Relaxed structures: Al0.6875Ga0.3125N/AlN on Al0.5Ga0.5N(10−10)

Each layer is strained to the substrate's lattice, and an alloy is one quasirandom cell.

Bulk Al0.6875Ga0.3125N, strained in its (10-10) plane (11 Al, 5 Ga and 16 N atoms), relaxed in r2SCAN+rVV10:
32
Lattice="10.152 0 0 0 6.284 0 0 -3.142 5.3944" pbc="T T T"
N 0.7 1.571 0.901
Al 3.795 1.573 0.9
N 5.704 1.574 0.903
Ga 8.879 1.57 0.898
N 0.684 4.715 0.942
Ga 3.813 4.71 0.908
N 5.772 4.71 0.905
Ga 8.867 4.712 0.904
Al 1.281 0.004 1.798
N 3.181 0.034 1.815
Al 6.31 0.007 1.799
N 8.199 0.005 1.794
Al 1.269 3.139 1.804
N 3.17 3.107 1.818
Al 6.323 3.135 1.802
N 8.221 3.136 1.832
N 0.677 -0.037 3.582
Al 3.807 -0.006 3.597
N 5.713 -0.002 3.602
Ga 8.869 -0.005 3.6
Al 3.81 3.148 3.595
N 5.709 3.144 3.598
Al 8.864 3.146 3.597
N 0.619 3.182 3.581
Al 1.279 -1.576 4.491
N 3.193 -1.574 4.489
Al 6.309 -1.574 4.494
N 8.21 -1.607 4.474
Ga 1.274 1.578 4.486
N 3.23 1.573 4.451
Al 6.321 1.574 4.486
N 8.227 1.605 4.469

A superlattice of the two layers (54 Al, 10 Ga and 64 N atoms), relaxed in r2SCAN:
128
Lattice="10.152 0 0 0 6.284 0 0 0 21.4338" pbc="T T T"
N 0.702 1.572 0.917
Al 3.8 1.574 0.912
N 5.712 1.575 0.915
Ga 8.884 1.577 0.894
N 0.707 4.714 0.908
Ga 3.805 4.71 0.904
N 5.771 4.71 0.912
Ga 8.883 4.709 0.893
N 3.187 0.034 1.822
Al 6.314 0.005 1.805
N 8.206 0.002 1.783
Al 1.273 3.145 1.805
N 3.175 3.108 1.827
Al 6.327 3.138 1.811
N 8.227 3.141 1.835
Al 1.286 6.283 1.796
Al 3.814 3.149 3.601
N 5.714 3.144 3.605
Al 8.869 3.148 3.6
N 0.624 3.184 3.582
N 0.682 6.244 3.58
Al 3.813 6.277 3.602
N 5.72 6.282 3.607
Ga 8.873 6.278 3.597
Ga 1.278 1.577 4.485
N 3.236 1.573 4.457
Al 6.327 1.574 4.49
N 8.233 1.605 4.473
Al 1.284 4.708 4.494
N 3.198 4.711 4.494
Al 6.315 4.71 4.499
N 8.215 4.679 4.48
N 0.689 1.572 6.338
Ga 3.817 1.568 6.31
N 5.778 1.569 6.302
Ga 8.872 1.571 6.308
N 0.705 4.712 6.296
Al 3.8 4.715 6.297
N 5.709 4.716 6.3
Ga 8.885 4.713 6.301
Al 1.286 3.147 7.193
Al 6.315 3.15 7.196
N 8.205 3.148 7.205
N 3.186 3.179 7.215
N 3.175 6.246 7.217
Al 1.273 6.279 7.199
Al 6.328 6.276 7.197
N 8.226 6.278 7.24
N 0.622 0.034 8.973
Al 3.811 0 8.994
N 5.715 0.002 8.991
Al 8.864 0.001 9.009
N 0.681 3.108 8.974
Al 3.809 3.14 8.998
N 5.72 3.14 8.997
Ga 8.87 3.14 9.017
N 8.23 1.532 9.912
Al 1.27 1.564 9.881
N 3.186 1.567 9.872
Al 6.324 1.567 9.88
Ga 1.278 4.719 9.887
N 3.246 4.715 9.884
Al 6.322 4.717 9.882
N 8.235 4.751 9.912
N 0.642 1.57 11.672
Al 3.794 1.57 11.667
N 5.71 1.57 11.674
Al 8.87 1.566 11.682
N 0.621 4.713 11.723
Al 3.807 4.713 11.681
N 5.721 4.713 11.681
Al 8.859 4.717 11.689
N 3.176 0 12.545
N 3.176 3.141 12.543
N 8.251 3.138 12.549
Al 1.256 0.004 12.562
Al 6.332 0.002 12.554
N 8.25 0.003 12.561
Al 1.256 3.137 12.559
Al 6.332 3.139 12.551
N 0.639 0.003 14.35
Al 3.793 0 14.335
N 5.713 0 14.343
Al 8.87 0.001 14.342
N 0.639 3.139 14.348
Al 3.794 3.141 14.334
N 5.714 3.141 14.341
Al 8.869 3.141 14.337
Al 1.257 1.571 15.222
N 3.177 1.571 15.207
Al 6.331 1.571 15.217
N 8.251 1.572 15.209
Al 1.256 4.713 15.219
N 3.177 4.713 15.208
Al 6.33 4.713 15.216
N 8.252 4.712 15.208
N 0.638 1.571 17.009
Al 3.794 1.571 16.995
N 5.714 1.571 17.006
Al 8.869 1.571 16.993
N 0.639 4.713 17.009
Al 3.793 4.713 16.999
N 5.713 4.713 17.007
Al 8.869 4.713 16.993
Al 1.256 0.001 17.882
N 3.176 0.003 17.87
Al 6.331 0.001 17.882
N 8.252 0.001 17.861
Al 1.256 3.141 17.882
N 3.176 3.139 17.869
Al 6.331 3.142 17.881
N 8.251 3.142 17.859
Al 8.872 0.003 19.645
Al 8.872 3.14 19.641
N 0.639 0.004 19.674
Al 3.797 0.006 19.657
N 5.712 0 19.673
N 0.639 3.139 19.673
Al 3.797 3.137 19.656
N 5.711 3.142 19.671
Al 1.268 1.572 20.549
N 3.187 1.572 20.547
N 8.236 1.574 20.49
Al 1.259 4.713 20.538
N 3.168 4.713 20.494
Al 6.334 4.712 20.542
N 8.246 4.711 20.484
Al 6.322 1.572 20.552
